Relaxed structures: Pa-3 MgTe2(100) on P21 HfZrO4(001) [ferroelectric hafnia (100)]

1 cell of MgTe2(100) on 2 of HfZrO4(001), with [010] along [110]; the film is strained by +1.6% and +1.2% in the plane and −0.7% along its normal. The learned potential PET-MAD placed the film on the substrate, for up to three pairs of terminations. DFT then relaxed up to 6 Å on each side of the interface, with the rest of the substrate held and the rest of the film rigid, and the same atoms of each slab alone.

The interface (16 Hf, 14 Mg, 64 O, 28 Te and 16 Zr atoms), relaxed in r2SCAN+rVV10:
138
Lattice="5.0394 5.0603 0 -5.0394 5.0603 0 0 0 60.48" pbc="T T F"
O -0.033 1.251 7.868
O -0.033 6.311 7.868
O -2.488 3.938 8.042
O 2.551 3.938 8.042
Zr -1.22 2.526 8.825
Zr -1.22 7.587 8.825
Zr -3.819 5.111 8.976
Zr 1.22 5.111 8.976
O -2.753 6.674 9.679
O 2.286 6.674 9.679
O -0.081 3.786 9.949
O -0.081 8.847 9.949
O -0.124 1.265 10.472
O -0.124 6.325 10.472
O -2.727 4.186 10.796
O 2.312 4.186 10.796
Hf 1.201 2.529 11.403
Hf 1.201 7.589 11.403
Hf -1.18 5.081 11.721
Hf 3.86 5.081 11.721
O -2.212 6.807 12.297
O 2.828 6.807 12.297
O 0.189 3.791 12.706
O 0.189 8.852 12.706
O 0.182 1.266 13.023
O 0.182 6.327 13.023
O -2.145 4.362 13.509
O 2.894 4.362 13.509
Zr -1.181 2.51 14.04
Zr -1.181 7.57 14.04
Zr -3.864 5.04 14.37
Zr 1.175 5.04 14.37
O -2.9 6.892 14.9
O 2.14 6.892 14.9
O -0.198 3.784 15.443
O -0.198 8.844 15.443
O -0.207 1.252 15.613
O -0.206 6.313 15.613
O -2.866 4.335 16.139
O 2.173 4.335 16.139
Hf 1.164 2.516 16.661
Hf 1.164 7.576 16.661
Hf -1.168 5.046 16.996
Hf 3.871 5.046 16.996
O -2.177 6.865 17.518
O 2.862 6.865 17.518
O 0.202 3.782 18.044
O 0.202 8.843 18.044
O 0.193 1.254 18.213
O 0.193 6.314 18.213
O -2.144 4.362 18.756
O 2.895 4.362 18.756
Zr -1.18 2.51 19.287
Zr -1.18 7.57 19.287
Zr -3.863 5.04 19.617
Zr 1.176 5.04 19.617
O -2.899 6.892 20.147
O 2.141 6.892 20.147
O -0.196 3.784 20.69
O -0.196 8.844 20.69
O -0.205 1.252 20.86
O -0.205 6.313 20.86
O -2.865 4.335 21.385
O 2.174 4.335 21.385
Hf 1.165 2.516 21.907
Hf 1.165 7.576 21.907
Hf -1.167 5.046 22.243
Hf 3.872 5.046 22.243
O -2.176 6.865 22.765
O 2.863 6.865 22.765
O 0.197 3.783 23.262
O 0.201 8.846 23.258
O 0.16 1.243 23.547
O 0.166 6.307 23.533
O -2.162 4.319 23.997
O 2.873 4.319 23.975
Zr -1.195 2.534 24.562
Zr -1.198 7.595 24.572
Zr -3.841 5.033 24.867
Zr 1.19 5.025 24.872
O -2.872 6.802 25.371
O 2.193 6.809 25.373
O -0.105 3.732 25.873
O -0.089 8.818 25.852
O -0.147 6.243 26.312
O -0.124 1.174 26.427
O 2.373 4.132 26.56
O -2.704 4.162 26.655
Hf 1.272 2.558 27.197
Hf 1.222 7.583 27.172
Hf -1.193 4.999 27.582
Hf 3.861 4.97 27.581
O 2.433 6.357 28.04
O -2.333 6.609 28.033
O 0.271 3.78 28.506
O -0.038 8.495 28.492
Te -0.733 0.918 30.388
Te -2.258 4.558 30.364
Mg 0.43 3.582 30.533
Mg 0.168 8.338 30.513
Te 1.725 5.984 31.444
Te -2.22 7.092 31.495
Te -0.707 3.438 33.432
Te 0.292 9.489 33.431
Mg -2.19 5.888 34.305
Mg 2.889 5.927 34.3
Te 1.504 3.356 35.082
Te 0.371 7.28 35.083
Te -2.15 4.749 37.006
Te 4.024 5.889 37.008
Mg 0.367 3.357 37.791
Mg 0.365 8.415 37.794
Te 1.746 5.886 38.582
Te -2.155 7.027 38.58
Te -0.773 3.358 40.5
Te 0.364 9.559 40.501
Mg -2.151 5.888 41.287
Mg 2.888 5.887 41.289
Te 1.504 3.356 42.074
Te 0.371 7.28 42.076
Te -2.15 4.749 43.998
Te 4.024 5.889 44
Mg 0.367 3.357 44.784
Mg 0.365 8.415 44.787
Te 1.746 5.886 45.574
Te -2.155 7.027 45.572
Te -0.773 3.358 47.493
Te 0.364 9.559 47.493
Mg -2.161 5.831 48.319
Mg 2.939 5.894 48.321
Te 1.546 3.342 48.99
Te 0.382 7.24 48.994
Te -2.217 4.805 51.138
Te 3.967 5.952 51.139
Mg 0.439 3.49 51.569
Mg 0.236 8.343 51.571
Te 1.608 5.966 52.618
Te -2.23 7.168 52.615

The strained slab of Pa-3 MgTe2(100) alone (14 Mg and 28 Te atoms), relaxed in r2SCAN+rVV10:
42
Lattice="5.0394 5.0603 0 -5.0394 5.0603 0 0 0 35.84" pbc="T T F"
Te -2.116 4.62 6.59
Te 4.123 5.822 6.596
Mg 0.25 3.241 7.648
Mg 0.455 8.499 7.642
Te 1.763 5.833 8.073
Te -2.131 6.978 8.073
Te -0.861 3.378 10.222
Te 0.315 9.61 10.217
Mg 2.79 5.89 10.892
Mg -2.185 5.953 10.894
Te 1.462 3.365 11.714
Te 0.329 7.288 11.716
Te -2.191 4.758 13.638
Te 3.982 5.898 13.64
Mg 0.325 3.365 14.424
Mg 0.323 8.423 14.427
Te 1.704 5.895 15.214
Te -2.197 7.036 15.212
Te -0.815 3.367 17.133
Te 0.322 9.568 17.133
Mg -2.192 5.897 17.919
Mg 2.846 5.896 17.921
Te 1.462 3.365 18.706
Te 0.329 7.288 18.708
Te -2.191 4.758 20.631
Te 3.982 5.898 20.633
Mg 0.325 3.365 21.416
Mg 0.323 8.423 21.419
Te 1.704 5.895 22.206
Te -2.197 7.036 22.204
Te -0.815 3.367 24.125
Te 0.322 9.568 24.126
Mg -2.203 5.839 24.951
Mg 2.898 5.903 24.953
Te 1.504 3.351 25.622
Te 0.34 7.248 25.626
Te -2.258 4.814 27.77
Te 3.926 5.961 27.771
Mg 0.397 3.498 28.202
Mg 0.195 8.352 28.203
Te 1.566 5.975 29.25
Te -2.272 7.177 29.247

The interface (16 Hf, 14 Mg, 64 O, 28 Te and 16 Zr atoms), relaxed in r2SCAN+rVV10:
138
Lattice="5.0394 5.0603 0 -5.0394 5.0603 0 0 0 60.48" pbc="T T F"
O 0.007 1.216 7.863
O 0.007 6.276 7.863
O -2.554 3.902 8.053
O 2.485 3.902 8.053
Hf 1.207 2.496 8.792
Hf 1.207 7.556 8.792
Hf -1.23 5.092 8.974
Hf 3.81 5.092 8.974
O -2.33 6.633 9.659
O 2.71 6.633 9.659
O 0.101 3.769 9.9
O 0.101 8.83 9.9
O 0.096 1.246 10.446
O 0.096 6.306 10.446
O -2.263 4.206 10.787
O 2.776 4.206 10.787
Zr -1.208 2.51 11.403
Zr -1.208 7.57 11.403
Zr -3.85 5.065 11.694
Zr 1.189 5.065 11.694
O -2.867 6.83 12.284
O 2.172 6.829 12.284
O -0.178 3.786 12.717
O -0.178 8.846 12.717
O -0.197 1.26 13.022
O -0.196 6.321 13.022
O -2.868 4.335 13.5
O 2.172 4.335 13.5
Hf 1.163 2.516 14.022
Hf 1.163 7.576 14.022
Hf -1.169 5.046 14.358
Hf 3.87 5.046 14.358
O -2.179 6.865 14.879
O 2.861 6.865 14.879
O 0.201 3.782 15.405
O 0.201 8.843 15.405
O 0.192 1.254 15.575
O 0.192 6.314 15.575
O -2.145 4.362 16.118
O 2.894 4.362 16.118
Zr -1.181 2.51 16.648
Zr -1.181 7.57 16.648
Zr -3.864 5.04 16.978
Zr 1.175 5.04 16.978
O -2.9 6.892 17.509
O 2.14 6.892 17.509
O -0.198 3.784 18.052
O -0.198 8.844 18.052
O -0.207 1.252 18.221
O -0.206 6.313 18.221
O -2.866 4.335 18.747
O 2.173 4.335 18.747
Hf 1.164 2.516 19.269
Hf 1.164 7.576 19.269
Hf -1.168 5.046 19.604
Hf 3.871 5.046 19.604
O -2.177 6.865 20.126
O 2.862 6.865 20.126
O 0.202 3.782 20.652
O 0.202 8.843 20.652
O 0.193 1.254 20.822
O 0.193 6.314 20.822
O -2.144 4.362 21.364
O 2.895 4.362 21.364
Zr -1.18 2.51 21.895
Zr -1.18 7.57 21.895
Zr -3.863 5.04 22.225
Zr 1.176 5.04 22.225
O -2.899 6.892 22.756
O 2.141 6.892 22.756
O -0.188 3.784 23.261
O -0.195 8.847 23.257
O -0.183 6.303 23.541
O -0.172 1.241 23.564
O -2.845 4.292 23.962
O 2.193 4.298 23.988
Hf 1.19 2.544 24.532
Hf 1.184 7.595 24.544
Hf -1.188 5.025 24.872
Hf 3.85 5.039 24.871
O -2.245 6.772 25.368
O 2.823 6.773 25.365
O 0.11 8.812 25.829
O 0.123 3.724 25.853
O 0.122 6.239 26.266
O 0.095 1.158 26.397
O -2.33 4.164 26.544
O 2.742 4.199 26.635
Zr -1.278 2.548 27.203
Zr -1.234 7.579 27.171
Zr -3.864 4.955 27.557
Zr 1.186 5.002 27.552
O 2.285 6.652 28.038
O -2.456 6.375 28.056
O -0.269 3.793 28.511
O 0.036 8.492 28.499
Te 0.727 0.925 30.396
Te 2.275 4.569 30.361
Mg -0.416 3.595 30.54
Mg -0.161 8.341 30.521
Te -1.725 5.994 31.442
Te 2.23 7.098 31.496
Te 0.722 3.45 33.433
Te -0.278 9.498 33.432
Mg -2.876 5.936 34.301
Mg 2.203 5.897 34.306
Te -1.491 3.364 35.083
Te -0.357 7.288 35.084
Te 2.163 4.757 37.007
Te -4.011 5.898 37.009
Mg -0.353 3.365 37.792
Mg -0.351 8.423 37.795
Te -1.733 5.894 38.583
Te 2.169 7.036 38.581
Te 0.786 3.366 40.501
Te -0.351 9.567 40.502
Mg -2.874 5.895 41.29
Mg 2.164 5.896 41.288
Te -1.491 3.364 42.075
Te -0.357 7.288 42.077
Te 2.163 4.757 43.999
Te -4.011 5.898 44.001
Mg -0.353 3.365 44.785
Mg -0.351 8.423 44.787
Te -1.733 5.894 45.575
Te 2.169 7.036 45.573
Te 0.786 3.366 47.494
Te -0.351 9.567 47.494
Mg 2.174 5.839 48.32
Mg -2.926 5.902 48.322
Te -1.532 3.35 48.991
Te -0.368 7.248 48.995
Te 2.23 4.813 51.139
Te -3.954 5.96 51.14
Mg -0.426 3.498 51.57
Mg -0.223 8.352 51.572
Te -1.595 5.975 52.619
Te 2.244 7.177 52.616
